Relaxed structures: R-3m RbTmS2(10-14) on Pm-3m KZnF3(110)

2 cells of RbTmS2(10-14) on 3 of KZnF3(110), with [1-210] along [001]; the film is strained by +1.3% and −3.7% in the plane and +0.9% along its normal. The learned potential PET-MAD placed the film on the substrate, for up to three pairs of terminations. DFT then relaxed up to 6 Å on each side of the interface, with the rest of the substrate held and the rest of the film rigid, and the same atoms of each slab alone.

The interface (63 F, 21 K, 14 Rb, 28 S, 14 Tm and 21 Zn atoms), relaxed in r2SCAN+rVV10:
161
Lattice="4.0344 0 0 0 17.1165 0 0 0 53.76" pbc="T T F"
F 2.018 4.292 6.759
F 2.018 9.997 6.759
F 2.018 15.703 6.759
K 4.034 5.515 7.835
K 4.034 11.221 7.835
K 4.034 16.926 7.835
F 4.032 2.564 7.917
F 4.032 8.27 7.917
F 4.032 13.975 7.917
Zn 2.015 2.871 7.975
Zn 2.015 8.576 7.975
Zn 2.015 14.282 7.975
F 2.017 1.279 9.169
F 2.017 6.984 9.169
F 2.017 12.69 9.169
F 2.014 4.135 9.518
F 2.014 9.84 9.518
F 2.014 15.546 9.518
F 0 0.022 10.765
K 0 2.811 10.791
F 0 5.727 10.765
Zn 2.017 5.703 10.76
K 0 8.517 10.791
F 0 11.433 10.765
Zn 2.017 11.408 10.76
K 0 14.222 10.791
Zn 2.017 17.114 10.76
F 2.017 1.426 12.196
F 2.017 4.279 12.196
F 2.017 7.132 12.196
F 2.017 9.985 12.196
F 2.017 12.837 12.196
F 2.017 15.69 12.196
K 0 0 13.622
F 0 2.853 13.622
Zn 2.017 2.853 13.622
K 0 5.705 13.622
F 0 8.558 13.622
Zn 2.017 8.558 13.622
K 0 11.411 13.622
F 0 14.264 13.622
Zn 2.017 14.264 13.622
F 2.017 1.426 15.048
F 2.017 4.279 15.048
F 2.017 7.132 15.048
F 2.017 9.985 15.048
F 2.017 12.837 15.048
F 2.017 15.69 15.048
F 0 0 16.475
Zn 2.017 0 16.475
K 0 2.853 16.475
F 0 5.705 16.475
Zn 2.017 5.705 16.475
K 0 8.558 16.475
F 0 11.411 16.475
Zn 2.017 11.411 16.475
K 0 14.264 16.475
F 2.017 1.426 17.901
F 2.017 4.279 17.901
F 2.017 7.132 17.901
F 2.017 9.985 17.901
F 2.017 12.837 17.901
F 2.017 15.69 17.901
K 0 0 19.328
F 0 2.853 19.328
Zn 2.017 2.853 19.328
K 0 5.705 19.328
F 0 8.558 19.328
Zn 2.017 8.558 19.328
K 0 11.411 19.328
F 0 14.264 19.328
Zn 2.017 14.264 19.328
F 2.017 1.426 20.754
F 2.017 4.279 20.754
F 2.017 7.132 20.754
F 2.017 9.985 20.754
F 2.017 12.837 20.754
F 2.017 15.69 20.754
K 0 8.54 22.146
F 0 11.452 22.123
K 0 14.242 22.052
F 0 0.073 22.219
Zn 2.018 0.053 22.236
K 0.001 2.854 22.193
F 0 5.696 22.177
Zn 2.018 5.717 22.191
Zn 2.017 11.35 22.151
F 2.017 9.805 23.385
F 2.018 4.167 23.508
F 2.018 15.688 23.567
F 2.018 12.586 23.698
F 2.018 6.963 23.779
F 2.018 1.35 23.916
F 0.001 14.083 24.702
F 0 8.471 24.787
Zn 2.018 14.131 24.787
Zn 2.017 8.581 25.001
Zn 2.018 3.012 25.091
K 0.001 5.727 25.062
K 0.001 11.289 25.07
F 0.001 2.716 25.228
K 0.001 16.785 25.293
F 2.018 10.151 26.058
F 2.02 4.539 26.331
F 2.02 14.914 26.461
S 0.005 7.318 27.817
Tm 2.022 5.623 28.433
S 0.004 16.273 28.447
Rb 2.021 1.556 28.594
Rb 2.022 9.971 28.608
Tm 2.021 14.518 28.627
S 0.004 12.641 28.688
S 0.004 3.901 28.836
S 2.022 5.922 31.123
S 2.022 14.451 31.295
Rb 0.004 8.374 31.417
Tm 0.004 4.125 31.488
Tm 0.004 12.674 31.459
Rb 0.004 16.95 31.575
S 2.022 2.336 31.786
S 2.022 10.865 31.761
S 0.005 4.307 34.188
S 0.005 12.865 34.188
Tm 2.021 2.442 34.46
Rb 2.022 6.719 34.463
Tm 2.021 11 34.46
Rb 2.022 15.277 34.463
S 0.003 0.574 34.737
S 0.003 9.132 34.737
S 2.022 2.589 37.166
S 2.022 11.147 37.166
Tm 0.004 0.724 37.438
Rb 0.005 5.001 37.441
Tm 0.004 9.282 37.438
Rb 0.005 13.559 37.441
S 2.02 7.414 37.715
S 2.02 15.972 37.715
S 0.005 0.871 40.144
S 0.005 9.429 40.144
Rb 2.022 3.283 40.418
Tm 2.021 7.564 40.416
Rb 2.022 11.841 40.418
Tm 2.021 16.122 40.416
S 0.003 5.696 40.693
S 0.003 14.254 40.693
S 2.021 7.656 43.194
S 2.021 16.214 43.194
Tm 0.003 5.858 43.449
Tm 0.003 14.417 43.449
Rb 0.005 1.509 43.493
Rb 0.005 10.067 43.493
S 2.019 3.989 43.602
S 2.019 12.547 43.602
Tm 2.02 3.95 46.241
S 0.003 5.831 46.219
Tm 2.02 12.509 46.241
S 0.003 14.39 46.219
S 0.003 2.264 46.724
S 0.003 10.822 46.724
Rb 2.024 8.289 46.832
Rb 2.024 16.848 46.832

The strained slab of R-3m RbTmS2(10-14) alone (14 Rb, 28 S and 14 Tm atoms), relaxed in r2SCAN+rVV10:
56
Lattice="4.0344 0 0 0 17.1165 0 0 0 32" pbc="T T F"
Rb 2.024 1.556 6.682
Rb 2.025 10.114 6.688
S 0.007 7.536 6.813
S 0.007 16.094 6.812
S 0.007 4.04 7.325
Tm 2.024 5.882 7.311
S 0.007 12.599 7.325
Tm 2.024 14.441 7.31
S 2.024 5.858 9.886
S 2.024 14.417 9.886
Tm 0.007 4.023 10.05
Rb 0.007 8.373 10.016
Tm 0.007 12.581 10.05
Rb 0.007 16.932 10.013
S 2.024 2.26 10.302
S 2.024 10.819 10.301
S 0.008 4.208 12.755
S 0.008 12.766 12.755
Tm 2.024 2.343 13.027
Rb 2.025 6.62 13.03
Tm 2.024 10.901 13.027
Rb 2.025 15.178 13.03
S 0.005 0.475 13.303
S 0.005 9.033 13.303
S 2.025 2.49 15.733
S 2.025 11.048 15.733
Tm 0.007 0.625 16.005
Rb 0.007 4.902 16.007
Tm 0.007 9.183 16.005
Rb 0.007 13.46 16.007
S 2.023 7.315 16.281
S 2.023 15.873 16.281
S 0.008 0.772 18.711
S 0.008 9.33 18.711
Rb 2.025 3.184 18.985
Tm 2.024 7.465 18.983
Rb 2.025 11.742 18.985
Tm 2.024 16.023 18.983
S 0.005 5.597 19.259
S 0.005 14.155 19.259
S 2.024 7.557 21.761
S 2.024 16.115 21.761
Tm 0.006 5.759 22.016
Tm 0.006 14.318 22.016
Rb 0.008 1.41 22.06
Rb 0.008 9.968 22.06
S 2.022 3.89 22.169
S 2.022 12.448 22.169
Tm 2.023 3.851 24.808
S 0.006 5.732 24.786
Tm 2.023 12.41 24.808
S 0.006 14.291 24.786
S 0.006 2.165 25.291
S 0.006 10.723 25.291
Rb 2.026 8.19 25.398
Rb 2.026 16.749 25.398
